Relaxed point defects in SmSrInS3Se (Pnma)

Each is one defect in a periodic cell, named by the atoms that it adds and removes. Nearby atoms may have rearranged, and its site needn't be the most stable one. Unless it was free, the lattice is the bulk crystal's, which may come from another functional.

Sr in place of one Se atom (In8S24Se7Sm8Sr9, charge +4), relaxed in r2SCAN+rVV10:
56
Lattice="0 8.413 -6.6759 0 8.413 6.6759 14.5842 0 0" pbc="T T T"
S 2.326 8.738 -5.067
S 9.613 8.583 -4.939
S 6.163 6.415 -4.809
In 0.829 10.517 -4.009
Sr 3.432 6.29 -3.6
Sr 3.929 10.517 -3.324
Sm 7.564 8.205 -3.152
Sm 7.564 12.824 -3.152
Sr 11.163 10.517 -2.997
In 13.326 6.254 -2.763
S 8.412 10.515 -1.877
S 5.116 8.353 -1.763
S 5.117 12.679 -1.76
S 4.985 4.441 -1.748
Se 1.151 6.263 -1.666
S 12.342 8.222 -1.652
S 12.342 12.811 -1.65
S 0.931 2.102 -1.57
S 12.233 4.374 -1.586
Se 8.462 6.175 -1.575
S 1.398 10.515 -1.617
Sr 3.609 2.103 -0.638
In 6.026 6.302 -0.56
In 6.028 14.733 -0.561
Sm 14.534 4.249 -0.053
Sm 0.062 8.395 -0.078
Sm 0.064 12.637 -0.08
Sr 10.889 6.386 0.246
Sr 3.804 10.514 0.199
Sr 10.89 14.648 0.247
In 9.238 2.104 0.385
In 8.612 10.516 0.58
Se 13.36 10.517 1.402
Se 13.21 2.104 1.463
S 13.539 6.349 1.494
S 13.54 14.684 1.493
S 2.326 3.883 1.608
S 9.615 4.037 1.737
S 2.226 8.592 1.671
S 9.585 8.575 1.72
Se 6.241 10.513 1.739
S 2.228 12.439 1.669
S 9.578 12.461 1.717
S 6.164 6.203 1.868
In 1.033 10.517 2.687
Sr 3.434 6.329 3.077
Sm 7.309 8.41 3.301
Sm 7.303 12.62 3.3
Sr 11.169 10.52 3.454
In 13.326 6.366 3.913
S 8.444 10.517 4.836
S 4.988 8.18 4.925
Se 1.151 6.357 5.01
Se 8.465 6.441 5.099
S 12.232 8.247 5.088
Sm 14.532 8.371 6.623

Sr in place of one Se atom (In8S24Se7Sm8Sr9, charge -2), relaxed in r2SCAN+rVV10:
56
Lattice="0 8.413 -6.6759 0 8.413 6.6759 14.5842 0 0" pbc="T T T"
S 2.776 8.453 -5.689
S 9.764 8.737 -5.012
Se 13.817 10.483 -4.992
S 6.474 6.533 -4.588
Sr 4.689 10.196 -4.269
In 1.65 10.396 -3.776
Sr 3.628 6.335 -3.706
Sm 7.378 4.274 -3.373
Sr 11.315 10.584 -3.278
Sm 7.861 8.296 -3.177
In 13.292 6.343 -2.695
S 5.011 12.324 -2.417
S 5.066 4.529 -1.797
S 5.207 8.458 -1.836
S 8.681 10.623 -1.793
S 8.306 2.158 -1.669
Se 1.157 6.419 -1.729
S 12.179 8.241 -1.555
S 12.187 12.829 -1.557
Se 1.193 14.549 -1.638
S 12.351 4.414 -1.481
Se 8.601 6.19 -1.524
Se 7.983 14.82 -1.381
S 0.948 10.577 -1.175
Sr 3.631 2.116 -1.072
In 6.126 6.433 -0.653
In 5.078 14.588 -0.442
Sr 3.746 10.65 -0.231
Sm 0.187 4.206 -0.007
Sm 14.513 8.448 0.005
Sm 0.173 16.737 0.012
Sm 14.438 12.597 0.117
Sr 10.647 14.793 0.147
Sr 10.877 6.314 0.42
In 8.695 10.571 0.659
In 8.005 2.12 0.885
S 2.687 3.907 1.094
S 2.296 8.559 1.531
S 13.364 14.794 1.541
S 13.595 6.24 1.567
Se 6.24 10.622 1.624
S 9.628 4.008 1.718
Se 13.25 10.456 1.701
S 2.234 12.449 1.714
S 6.262 6.335 1.764
S 9.766 12.463 1.845
S 9.624 8.624 1.866
In 1.12 10.435 2.597
Sr 3.483 6.144 2.859
Sm 7.566 4.415 3.459
Sm 7.246 8.48 3.452
Sr 11.054 10.527 3.823
In 13.387 6.263 3.998
S 4.795 8.233 4.478
S 0.87 10.46 5.017
S 12.383 8.209 5.124

Sr in place of one Se atom (In8S24Se7Sm8Sr9, charge -4), relaxed in r2SCAN+rVV10:
56
Lattice="0 8.413 -6.6759 0 8.413 6.6759 14.5842 0 0" pbc="T T T"
S 2.671 8.572 -5.695
S 9.725 8.651 -4.833
S 6.623 6.379 -4.621
Sr 4.677 10.51 -4.454
Sr 3.75 6.378 -3.882
In 1.634 10.505 -3.841
Sr 11.293 10.518 -3.214
Sm 7.351 4.257 -3.13
Sm 7.656 8.231 -3.044
Sm 7.653 12.801 -3.049
In 13.322 6.355 -2.705
S 5.009 8.651 -2.318
S 5.004 12.38 -2.326
S 4.875 4.369 -2.076
Se 1.172 14.602 -1.751
Se 1.174 6.428 -1.747
S 8.726 10.518 -1.661
S 8.43 2.106 -1.543
S 12.314 4.448 -1.512
S 12.183 8.215 -1.541
S 12.179 12.819 -1.539
Sr 3.488 2.105 -1.188
Se 8.039 6.256 -1.173
S 0.991 10.518 -1.201
Se 8.043 14.775 -1.175
In 5.128 6.478 -0.396
In 5.127 14.559 -0.398
Sr 3.839 10.518 -0.265
Sm 0.135 4.269 -0.018
Sm 14.508 8.434 0.021
Sm 14.507 12.602 0.02
Sm 0.136 16.761 -0.024
Sr 10.653 6.284 0.302
Sr 10.653 14.753 0.304
In 8.709 10.516 0.785
In 8.075 2.105 1.002
S 2.663 4.039 0.993
S 13.433 6.263 1.526
S 13.437 14.772 1.53
Se 13.762 2.101 1.643
S 2.255 8.571 1.6
Se 13.23 10.517 1.628
S 2.257 12.461 1.6
Se 6.283 10.517 1.724
S 9.725 3.97 1.842
S 9.757 8.602 1.968
S 9.756 12.432 1.967
S 6.627 6.245 2.055
In 1.087 10.517 2.545
Sr 3.756 6.24 2.79
Sm 7.356 8.363 3.549
Sr 11.095 10.518 3.843
In 13.318 6.261 3.968
S 4.875 8.255 4.596
S 0.715 10.517 4.965
S 12.316 8.172 5.16

Sr in place of one Se atom (In8S24Se7Sm8Sr9, charge +3, atomic moments summing to 0.4 μB), relaxed in r2SCAN+rVV10:
56
Lattice="0 8.413 -6.6759 0 8.413 6.6759 14.5842 0 0" pbc="T T T"
S 2.388 8.731 -5.087
S 9.614 8.599 -5.004
S 6.178 6.369 -4.852
In 0.903 10.517 -4.024
Sr 3.472 6.286 -3.62
Sr 4.054 10.517 -3.405
Sm 7.572 8.259 -3.27
Sr 11.156 10.517 -3.145
In 13.373 6.302 -2.784
S 8.467 10.515 -1.88
S 5.016 4.462 -1.768
S 5.105 8.353 -1.801
S 5.106 12.68 -1.798
Se 1.194 6.328 -1.678
S 12.347 8.252 -1.672
S 12.345 12.782 -1.672
Se 1.195 14.705 -1.678
S 1.069 2.102 -1.568
S 12.329 4.403 -1.616
Se 8.49 6.237 -1.64
S 1.407 10.515 -1.624
Sr 3.753 2.103 -0.611
In 6.074 6.34 -0.602
In 6.074 14.694 -0.603
Sm 0.034 4.26 -0.09
Sm 0.045 8.42 -0.076
Sm 0.045 12.613 -0.079
Sr 10.888 6.35 0.221
Sr 3.84 10.514 0.153
Sr 10.889 14.684 0.221
In 8.447 2.104 0.637
In 8.713 10.515 0.569
Se 13.303 2.103 1.412
S 13.56 6.327 1.469
Se 13.376 10.518 1.479
S 13.561 14.706 1.468
S 2.388 3.89 1.588
S 2.248 8.591 1.637
S 2.25 12.441 1.634
S 9.615 4.021 1.671
Se 6.307 10.514 1.675
S 9.654 12.455 1.749
S 6.18 6.248 1.824
S 9.659 8.58 1.752
In 1.093 10.517 2.687
Sr 3.474 6.333 3.057
Sm 7.348 8.428 3.304
Sm 7.344 12.603 3.303
Sm 7.572 4.357 3.406
Sr 11.154 10.519 3.59
In 13.374 6.318 3.893
S 5.018 8.159 4.906
S 8.395 10.517 4.873
Se 8.491 6.38 5.035
S 12.328 8.218 5.058
Sm 0.032 8.36 6.585

Sr in place of one Se atom (In8S24Se7Sm8Sr9, charge +1, atomic moments summing to 0.5 μB), relaxed in r2SCAN+rVV10:
56
Lattice="0 8.413 -6.6759 0 8.413 6.6759 14.5842 0 0" pbc="T T T"
S 9.554 8.646 -5.116
S 2.44 8.728 -5.101
S 6.189 6.284 -4.834
In 1.004 10.519 -4.005
Sr 3.517 6.279 -3.605
Sr 4.29 10.521 -3.599
Sm 7.559 8.286 -3.39
Sm 7.376 4.16 -3.301
Sr 11.032 10.518 -3.277
In 13.351 6.33 -2.77
S 5.057 8.371 -1.885
S 8.396 10.515 -1.938
S 5.061 12.665 -1.871
S 5.028 4.502 -1.74
Se 8.495 6.306 -1.657
Se 1.186 6.361 -1.682
S 12.316 8.277 -1.67
S 12.314 12.758 -1.667
Se 1.185 14.673 -1.683
Se 8.505 14.718 -1.652
S 1.154 2.103 -1.567
S 12.367 4.406 -1.595
S 1.374 10.515 -1.595
Sr 3.879 2.104 -0.64
In 6.097 6.421 -0.593
In 6.108 14.613 -0.598
Sm 0.076 4.257 -0.086
Sm 0.007 8.44 -0.064
Sm 0.008 12.592 -0.067
Sr 3.901 10.511 0.077
Sr 10.823 6.316 0.27
Sr 10.826 14.72 0.278
In 8.79 10.514 0.557
In 7.877 2.104 0.8
Se 13.378 2.105 1.447
S 13.555 6.313 1.474
S 13.56 14.72 1.475
S 2.44 3.899 1.574
S 9.554 3.975 1.559
S 2.265 8.588 1.604
Se 13.376 10.518 1.562
S 2.269 12.443 1.599
Se 6.348 10.511 1.673
S 9.694 12.472 1.849
S 6.194 6.333 1.854
S 9.703 8.56 1.85
In 1.143 10.518 2.678
Sr 3.521 6.343 3.077
Sm 7.561 4.331 3.285
Sm 7.384 8.45 3.374
Sr 11.065 10.518 3.697
In 13.349 6.292 3.905
S 5.034 8.117 4.944
S 8.329 10.514 4.969
S 12.367 8.216 5.081
Sm 0.076 8.364 6.59

Sr in place of one Se atom (In8S24Se7Sm8Sr9, charge -3, atomic moments summing to 0.6 μB), relaxed in r2SCAN+rVV10:
56
Lattice="0 8.413 -6.6759 0 8.413 6.6759 14.5842 0 0" pbc="T T T"
S 2.555 8.648 -5.488
S 9.72 8.633 -4.823
S 6.614 6.344 -4.584
Sr 4.704 10.512 -4.39
In 1.428 10.513 -4.006
Sr 3.764 6.323 -3.846
Sr 11.222 10.517 -3.168
Sm 7.359 4.242 -3.073
Sm 7.656 8.217 -3.039
Sm 7.656 12.817 -3.047
In 13.338 6.341 -2.756
S 4.994 8.633 -2.302
S 4.995 12.397 -2.31
S 4.872 4.356 -1.982
Se 1.199 6.358 -1.773
S 12.252 8.22 -1.582
S 8.67 10.519 -1.639
S 12.248 12.814 -1.58
S 8.485 2.106 -1.521
S 12.29 4.458 -1.548
S 1.153 10.517 -1.446
Sr 3.481 2.104 -1.12
Se 8.027 6.27 -1.139
Se 8.031 14.76 -1.141
In 5.142 6.511 -0.355
In 5.144 14.518 -0.355
Sr 3.939 10.519 -0.226
Sm 0.049 4.284 -0.063
Sm 0.013 8.441 -0.069
Sm 0.011 12.592 -0.069
Sr 10.656 6.309 0.298
Sr 10.655 14.729 0.299
In 8.678 10.517 0.808
In 8.085 2.105 1.013
S 2.552 3.969 1.192
S 13.469 6.319 1.475
Se 13.292 10.515 1.516
S 13.47 14.713 1.477
Se 13.618 2.101 1.579
S 2.291 8.595 1.552
S 2.29 12.437 1.554
Se 6.272 10.517 1.798
S 9.724 3.987 1.85
S 9.738 8.598 1.972
S 9.736 12.437 1.97
S 6.618 6.282 2.092
In 1.108 10.515 2.538
Sr 3.77 6.295 2.828
Sm 7.363 8.379 3.608
Sr 11.114 10.518 3.771
In 13.338 6.276 3.918
S 4.874 8.264 4.696
Se 1.199 6.259 4.902
S 0.722 10.516 4.959
S 12.293 8.161 5.124
Sm 0.049 8.333 6.609

Sr in place of one In atom (In7S24Se8Sm8Sr9, charge -1), loosely relaxed in r2SCAN+rVV10:
56
Lattice="0 8.413 -6.6759 0 8.413 6.6759 14.5842 0 0" pbc="T T T"
S 2.455 8.388 -5.418
Se 6.122 10.517 -4.971
S 6.159 6.323 -4.865
S 9.562 8.583 -4.943
Sr 1.6 10.523 -3.795
Sr 3.447 6.361 -3.598
Sm 7.28 8.432 -3.33
Sm 7.281 12.602 -3.33
Sr 11.198 10.518 -3.231
In 13.277 6.4 -2.716
S 5 4.401 -1.826
S 8.497 10.517 -1.846
Se 8.38 6.335 -1.691
Se 1.089 6.431 -1.674
S 4.958 8.29 -1.738
S 4.961 12.741 -1.736
Se 1.092 14.602 -1.67
S 12.266 4.438 -1.616
S 1.139 2.102 -1.539
S 12.223 8.296 -1.534
S 12.224 12.737 -1.533
S 1.105 10.515 -1.105
In 5.959 6.315 -0.621
In 5.959 14.718 -0.621
Sr 3.833 2.103 -0.344
Sm 0.056 4.223 -0.043
Sr 3.789 10.514 -0.044
Sm 14.534 8.409 0.115
Sm 14.535 12.622 0.114
Sr 10.755 6.304 0.203
Sr 10.755 14.731 0.202
In 8.52 2.103 0.612
In 8.641 10.515 0.591
S 2.46 4.238 1.25
Se 13.511 2.105 1.519
S 13.384 6.239 1.531
S 13.383 14.794 1.53
S 9.561 4.038 1.731
S 2.285 8.555 1.686
Se 6.239 10.517 1.687
Se 13.388 10.516 1.733
S 2.287 12.476 1.683
S 6.161 6.297 1.81
S 9.642 8.59 1.767
S 9.64 12.443 1.763
In 1.23 10.517 2.733
Sr 3.449 6.257 3.079
Sm 7.315 8.392 3.315
Sm 7.315 12.642 3.314
Sr 11.109 10.518 3.659
In 13.28 6.219 3.961
S 4.998 8.219 4.849
S 8.396 10.518 4.858
Se 8.379 6.287 4.985
S 12.268 8.182 5.057
Sm 0.053 8.398 6.637

Sm in place of one S atom (In8S23Se8Sm9Sr8, charge +1), loosely relaxed in r2SCAN+rVV10:
56
Lattice="0 8.413 -6.6759 0 8.413 6.6759 14.5842 0 0" pbc="T T T"
S 9.581 8.627 -4.937
Se 6.109 10.527 -4.936
S 5.93 6.37 -4.723
In 1.56 10.074 -4.083
Sm 7.286 8.434 -3.365
Sm 7.126 4.2 -3.236
Sr 11.067 10.651 -3.155
Sm 7.077 12.67 -3.177
Sr 3.434 6.33 -3.117
In 13.159 6.441 -2.714
S 4.43 12.515 -2.227
Se 8.474 6.292 -1.754
S 8.37 10.526 -1.803
S 4.974 4.427 -1.566
S 12.217 4.47 -1.579
Se 0.953 6.512 -1.578
S 5.08 8.233 -1.634
S 1.028 10.629 -1.576
S 12.371 12.914 -1.596
S 1.17 2.243 -1.513
S 12.068 8.332 -1.546
In 6.195 6.34 -0.505
Sr 3.705 10.365 -0.311
Sm 4.235 14.233 -0.27
Sr 3.844 2.125 -0.249
Sm 14.397 8.67 -0.051
Sm 0.081 12.756 -0.088
In 7.326 13.516 -0.079
Sm 14.394 0.222 -0.041
Sm 14.562 4.309 0.096
Sr 10.873 14.856 0.187
Sr 10.696 6.325 0.333
In 8.493 2.159 0.646
In 8.38 10.355 0.624
S 2.272 3.948 1.479
S 13.441 6.473 1.534
S 9.278 12.6 1.527
S 2.496 12.661 1.513
S 13.541 14.879 1.525
S 2.145 8.731 1.577
Se 13.478 2.202 1.68
Se 13.471 10.844 1.688
S 9.395 4.105 1.815
Se 6.02 10.477 1.785
S 6.104 6.376 1.903
S 9.515 8.628 1.87
In 1.274 10.689 2.735
Sr 3.291 6.314 2.773
Sr 11.044 10.647 3.538
Sm 7.164 8.389 3.552
In 13.391 6.406 3.937
Se 8.805 6.374 4.697
S 8.377 10.572 4.873
S 4.825 8.027 5.023
S 12.305 8.373 5
Se 1.273 6.572 5.134

Sm in place of one S atom (In8S23Se8Sm9Sr8, charge +3), relaxed in r2SCAN+rVV10:
56
Lattice="0 8.413 -6.6759 0 8.413 6.6759 14.5842 0 0" pbc="T T T"
S 9.446 8.562 -4.964
S 5.809 6.327 -4.856
Se 6.075 10.527 -4.903
In 1.534 9.985 -4.076
Sm 7.293 4.206 -3.336
Sm 7.23 8.458 -3.284
Sr 11.063 10.525 -3.172
Sr 3.457 6.087 -2.942
In 13.216 6.382 -2.716
Se 8.5 6.342 -1.785
S 8.356 10.547 -1.826
S 12.289 4.43 -1.551
S 5.016 8.161 -1.622
S 12.163 8.311 -1.574
S 1.111 10.651 -1.576
S 12.238 12.876 -1.614
S 1.16 2.213 -1.464
S 5.185 4.328 -1.539
Se 0.985 6.47 -1.537
S 4.981 12.967 -1.547
In 6.25 6.324 -0.498
In 6.591 14.778 -0.511
Sr 3.766 10.427 -0.283
Sr 3.811 2.225 -0.182
Sm 14.475 8.648 -0.061
Sm 14.506 12.682 -0.11
Sm 14.279 0.22 -0.041
Sm 3.491 14.563 -0.023
Sm 14.583 4.298 0.159
Sr 10.768 6.343 0.238
Sr 10.814 14.745 0.331
In 8.462 2.118 0.609
In 8.484 10.495 0.603
S 13.461 6.49 1.539
S 13.536 14.844 1.518
S 2.295 3.933 1.627
S 2.232 8.759 1.605
S 2.346 12.663 1.573
Se 13.487 2.187 1.725
S 9.509 4.06 1.726
Se 6.077 10.555 1.72
Se 13.438 10.752 1.682
S 9.493 12.485 1.679
S 9.523 8.607 1.788
S 6.1 6.343 1.923
Sr 3.309 6.33 2.808
In 1.193 10.621 2.784
Sm 7.293 4.203 3.289
Sm 7.249 8.486 3.315
Sr 11.05 10.653 3.56
In 13.174 6.39 3.906
Se 8.672 6.341 4.81
S 8.365 10.537 4.854
Se 1.151 6.54 5.068
S 12.15 8.304 5.056
S 4.951 8.074 5.2

Sm in place of one S atom (In8S23Se8Sm9Sr8, charge +5), relaxed in r2SCAN+rVV10:
56
Lattice="0 8.413 -6.6759 0 8.413 6.6759 14.5842 0 0" pbc="T T T"
S 13.512 6.587 -5.152
S 9.474 8.539 -4.974
S 5.799 6.282 -4.881
Se 6.084 10.5 -4.908
In 0.737 11.235 -3.615
Sm 7.341 4.189 -3.322
Sm 7.237 8.419 -3.317
Sr 10.961 10.495 -3.123
Sr 3.525 5.932 -2.888
In 13.172 6.465 -2.72
Se 8.554 6.346 -1.813
S 8.285 10.524 -1.828
S 5.018 8.086 -1.675
S 12.275 4.451 -1.628
Se 0.995 6.577 -1.635
S 12.373 12.77 -1.622
S 5.018 12.893 -1.594
S 1.245 2.164 -1.457
S 5.28 4.291 -1.465
S 12.161 8.35 -1.521
S 1.162 10.708 -1.357
In 6.33 6.337 -0.5
In 6.634 14.73 -0.524
Sr 3.939 2.151 -0.255
Sr 3.924 10.352 -0.297
Sm 14.578 4.351 -0.134
Sm 3.556 14.414 -0.05
Sm 14.41 8.59 0.053
Sm 14.461 12.763 0.141
Sr 10.744 6.317 0.263
Sr 10.781 14.716 0.308
In 8.475 2.084 0.595
In 8.468 10.482 0.591
S 13.503 6.364 1.52
S 2.261 8.721 1.538
Se 13.346 2.248 1.595
S 2.282 3.942 1.609
S 9.503 12.465 1.649
S 2.365 12.614 1.623
S 9.54 4.014 1.711
S 9.536 8.599 1.763
Se 6.085 10.548 1.767
Se 13.474 10.708 1.796
S 6.124 6.337 1.911
Sr 3.385 6.395 2.846
In 1.282 10.559 2.778
Sm 7.316 4.189 3.249
Sm 7.292 8.458 3.301
Sr 10.997 10.64 3.519
In 13.186 6.319 3.888
Se 8.697 6.308 4.782
S 8.371 10.504 4.85
S 12.1 8.244 4.966
Se 1.146 6.497 5.101
S 4.935 7.995 5.195
Sm 14.207 8.623 6.453

Sm in place of one S atom (In8S23Se8Sm9Sr8, charge -1, atomic moments summing to 1 μB), relaxed in r2SCAN+rVV10:
56
Lattice="0 8.413 -6.6759 0 8.413 6.6759 14.5842 0 0" pbc="T T T"
S 2.392 8.493 -5.258
S 9.456 8.592 -5.081
S 13.222 6.576 -5.008
S 6.093 6.294 -4.892
Se 13.654 10.513 -4.698
In 1.905 10.496 -3.725
Sr 3.408 6.348 -3.525
Sm 7.196 8.41 -3.423
Sr 10.882 10.521 -3.408
In 13.309 6.412 -2.58
S 8.373 10.515 -1.918
S 4.99 4.4 -1.761
Se 8.39 6.334 -1.805
S 4.965 8.271 -1.806
Sm 13.988 10.546 -1.754
S 4.956 12.757 -1.813
S 12.215 4.449 -1.571
S 0.843 2.104 -1.547
Se 1.077 6.392 -1.488
Se 1.053 14.628 -1.503
S 12.304 8.376 -1.433
S 12.255 12.674 -1.448
In 6.003 6.339 -0.649
In 5.983 14.687 -0.649
Sr 3.589 10.512 -0.45
Sr 3.656 2.099 -0.334
Sm 0.001 0.126 0.031
Sm 0.004 4.078 0.039
Sr 10.685 6.337 0.186
Sr 10.678 14.702 0.194
In 8.381 2.106 0.458
In 8.519 10.512 0.529
Sm 0.104 8.165 0.66
Sm 0.131 12.889 0.688
Se 13.353 10.532 1.293
S 2.392 4.101 1.428
S 2.578 8.523 1.485
S 2.602 12.513 1.49
Se 6.041 2.102 1.618
S 9.453 4.036 1.591
Se 6.094 10.511 1.569
S 13.223 6.056 1.66
S 9.549 8.601 1.705
S 9.545 12.428 1.7
S 6.089 6.324 1.784
Sr 3.395 6.266 3.137
In 3.057 10.507 3.183
Sm 7.195 4.209 3.256
Sm 7.226 8.418 3.268
Sm 7.226 12.609 3.261
Sr 11.234 10.523 3.439
In 13.281 6.218 4.09
S 8.466 10.516 4.717
Se 8.379 6.282 4.882
S 4.977 8.214 4.908
S 12.205 8.183 5.109

Sm in place of one S atom (In8S23Se8Sm9Sr8, charge +2, atomic moments summing to 0.6 μB), loosely relaxed in r2SCAN+rVV10:
56
Lattice="0 8.413 -6.6759 0 8.413 6.6759 14.5842 0 0" pbc="T T T"
S 9.55 8.587 -4.955
Se 6.107 10.551 -4.952
S 5.839 6.348 -4.907
In 1.56 10.02 -4.099
Sm 7.263 8.44 -3.391
Sm 7.191 4.172 -3.306
Sr 11.095 10.557 -3.162
Sr 3.444 6.231 -3.054
In 13.208 6.391 -2.727
Se 8.484 6.311 -1.827
S 8.373 10.515 -1.82
S 5.058 8.242 -1.676
S 4.96 12.862 -1.671
S 5.084 4.418 -1.574
S 12.265 4.437 -1.573
Se 0.98 6.479 -1.552
S 12.146 8.313 -1.574
S 1.093 10.648 -1.6
S 12.31 12.871 -1.614
S 1.133 2.247 -1.502
In 6.228 6.383 -0.538
Sr 3.746 10.465 -0.303
Sr 3.8 2.246 -0.236
Sm 3.811 14.677 -0.17
Sm 14.317 0.217 -0.077
Sm 14.464 8.672 -0.065
Sm 0.02 12.728 -0.104
In 7.123 13.325 -0.022
Sm 14.58 4.302 0.141
Sr 10.745 6.352 0.237
Sr 10.826 14.753 0.241
In 8.506 2.111 0.607
In 8.472 10.286 0.624
S 13.45 6.494 1.518
S 2.42 12.712 1.513
S 13.526 14.864 1.505
S 2.287 3.964 1.607
S 2.205 8.788 1.568
S 9.416 12.451 1.594
Se 13.504 2.179 1.702
S 9.554 4.051 1.712
Se 6.068 10.457 1.728
Se 13.462 10.802 1.671
S 6.125 6.356 1.881
S 9.491 8.512 1.915
In 1.255 10.709 2.741
Sr 3.321 6.39 2.785
Sm 7.326 4.25 3.273
Sr 11.048 10.627 3.532
Sm 7.093 8.405 3.56
In 13.253 6.379 3.9
Se 8.537 6.322 4.915
S 4.688 8.233 4.949
S 8.365 10.556 4.852
S 12.189 8.305 5.023
Se 1.187 6.557 5.069

Sm in place of one S atom (In8S23Se8Sm9Sr8, charge +4, atomic moments summing to 0.5 μB), relaxed in r2SCAN+rVV10:
56
Lattice="0 8.413 -6.6759 0 8.413 6.6759 14.5842 0 0" pbc="T T T"
S 13.534 6.503 -5.149
S 9.46 8.564 -4.958
S 5.8 6.317 -4.872
Se 6.082 10.539 -4.914
In 1.238 10.43 -3.927
Sm 7.317 4.212 -3.33
Sm 7.226 8.461 -3.304
Sr 11.02 10.511 -3.13
Sr 3.492 6.024 -2.923
In 13.207 6.41 -2.713
Se 8.518 6.365 -1.801
S 8.326 10.546 -1.825
S 5.01 8.147 -1.651
S 12.285 4.432 -1.583
Se 0.998 6.515 -1.569
S 12.172 8.32 -1.552
S 12.25 12.835 -1.581
S 5.007 12.916 -1.57
S 1.196 2.189 -1.454
S 5.23 4.331 -1.509
S 1.124 10.679 -1.473
In 6.28 6.351 -0.5
In 6.607 14.751 -0.522
Sr 3.822 10.389 -0.257
Sr 3.886 2.192 -0.246
Sm 14.24 0.211 -0.139
Sm 14.572 4.327 0.027
Sm 14.445 8.616 0.005
Sm 14.469 12.725 -0.005
Sm 3.516 14.47 -0.049
Sr 10.751 6.338 0.244
Sr 10.796 14.745 0.336
In 8.476 2.112 0.604
In 8.473 10.499 0.599
S 13.465 6.43 1.534
S 2.319 3.936 1.583
S 2.235 8.732 1.602
S 2.347 12.632 1.599
Se 13.418 2.214 1.662
S 9.545 4.04 1.723
Se 6.08 10.561 1.749
Se 13.447 10.735 1.73
S 9.499 12.481 1.67
S 9.525 8.609 1.774
S 6.119 6.349 1.917
Sr 3.353 6.351 2.835
In 1.22 10.593 2.791
Sm 7.323 4.209 3.267
Sm 7.271 8.481 3.312
Sr 11.02 10.642 3.542
In 13.171 6.321 3.9
Se 8.685 6.339 4.805
S 8.363 10.533 4.855
S 12.13 8.266 5.004
Se 1.147 6.513 5.08
S 4.933 8.027 5.188

Sm in place of one Se atom (In8S24Se7Sm9Sr8, charge +1), loosely relaxed in r2SCAN+rVV10:
56
Lattice="0 8.413 -6.6759 0 8.413 6.6759 14.5842 0 0" pbc="T T T"
S 2.419 8.501 -5.448
S 9.525 8.659 -5.002
S 6.205 6.269 -4.815
In 1.464 10.236 -4.006
Sm 5.097 11.563 -4.021
Sr 3.479 6.318 -3.714
Sm 7.47 8.322 -3.323
Sr 11.265 10.367 -3.271
Sm 7.196 4.215 -3.098
Sm 8.235 12.84 -3.005
S 4.871 9.159 -2.881
In 13.482 6.243 -2.777
S 4.829 4.466 -1.754
S 8.659 10.42 -1.772
S 12.327 8.138 -1.701
S 1.021 2.132 -1.642
S 12.379 4.345 -1.629
Se 1.249 6.311 -1.593
S 1.211 10.412 -1.59
S 12.153 12.751 -1.601
S 5.436 12.515 -1.547
Se 8.058 6.384 -1.424
Sr 3.739 2.008 -0.763
In 6.166 14.672 -0.55
In 5.44 6.666 -0.313
Sr 3.907 10.254 -0.25
Sm 0.006 12.553 -0.157
Sm 14.577 4.211 -0.049
Sm 14.521 8.403 -0.021
Sr 10.701 6.308 0.075
Sr 10.85 14.684 0.479
In 8.585 10.506 0.689
In 8.022 2.247 0.886
S 13.398 6.27 1.45
S 2.331 12.419 1.413
Se 13.345 10.548 1.539
S 13.622 14.679 1.47
Se 13.676 2.072 1.612
S 2.667 3.819 1.602
S 9.867 3.947 1.644
S 2.21 8.62 1.597
S 9.592 8.528 1.811
Se 6.171 10.501 1.761
S 9.542 12.427 1.896
S 6.281 5.651 2.169
In 1.154 10.62 2.6
Sr 3.454 6.467 2.997
Sm 7.301 8.436 3.369
Sr 11.02 10.475 3.671
In 13.176 6.236 3.883
Se 1.067 6.233 4.85
S 4.982 8.041 4.905
S 8.264 10.479 5.001
S 12.211 8.155 5.093
Se 8.597 6.665 5.236
Sm 14.573 8.361 6.51

Sm in place of one Se atom (In8S24Se7Sm9Sr8, charge +3), relaxed in r2SCAN+rVV10:
56
Lattice="0 8.413 -6.6759 0 8.413 6.6759 14.5842 0 0" pbc="T T T"
S 9.538 8.643 -5.109
S 2.457 8.787 -4.982
S 6.161 6.27 -4.884
In 0.815 10.516 -3.995
Sr 3.491 6.263 -3.623
Sm 7.515 8.33 -3.45
Sm 7.419 4.191 -3.322
Sm 3.865 10.519 -3.264
Sr 11.048 10.516 -3.245
In 13.394 6.349 -2.784
S 5.018 8.442 -1.884
S 8.409 10.516 -1.901
S 5.02 12.591 -1.882
S 5.045 4.522 -1.755
Se 1.218 6.377 -1.663
Se 8.483 6.391 -1.697
S 12.36 8.288 -1.674
S 12.361 12.745 -1.674
Se 8.484 14.642 -1.7
Se 1.219 14.66 -1.66
S 12.406 4.4 -1.642
S 1.485 10.516 -1.626
S 1.289 2.102 -1.502
In 6.11 6.421 -0.631
In 6.112 14.616 -0.631
Sr 4.022 2.103 -0.5
Sm 0.093 4.25 -0.141
Sm 0.011 8.406 -0.02
Sm 0.013 12.628 -0.021
Sr 10.853 6.292 0.222
Sr 10.852 14.741 0.221
Sr 3.88 10.512 0.269
In 8.73 10.516 0.541
In 7.933 2.102 0.714
Se 13.294 2.107 1.364
S 13.576 6.273 1.46
S 13.575 14.76 1.46
S 9.538 3.974 1.565
Se 13.396 10.518 1.553
S 2.456 3.836 1.694
S 2.233 8.589 1.658
S 9.692 8.584 1.741
Se 6.356 10.517 1.719
S 2.237 12.441 1.656
S 9.689 12.449 1.74
S 6.161 6.347 1.791
In 1.115 10.516 2.75
Sr 3.493 6.358 3.056
Sm 7.517 4.287 3.224
Sm 7.42 8.43 3.352
Sr 11.115 10.518 3.63
In 13.396 6.27 3.892
S 5.048 8.1 4.92
S 8.38 10.517 4.916
S 12.406 8.22 5.031
Sm 0.088 8.372 6.537
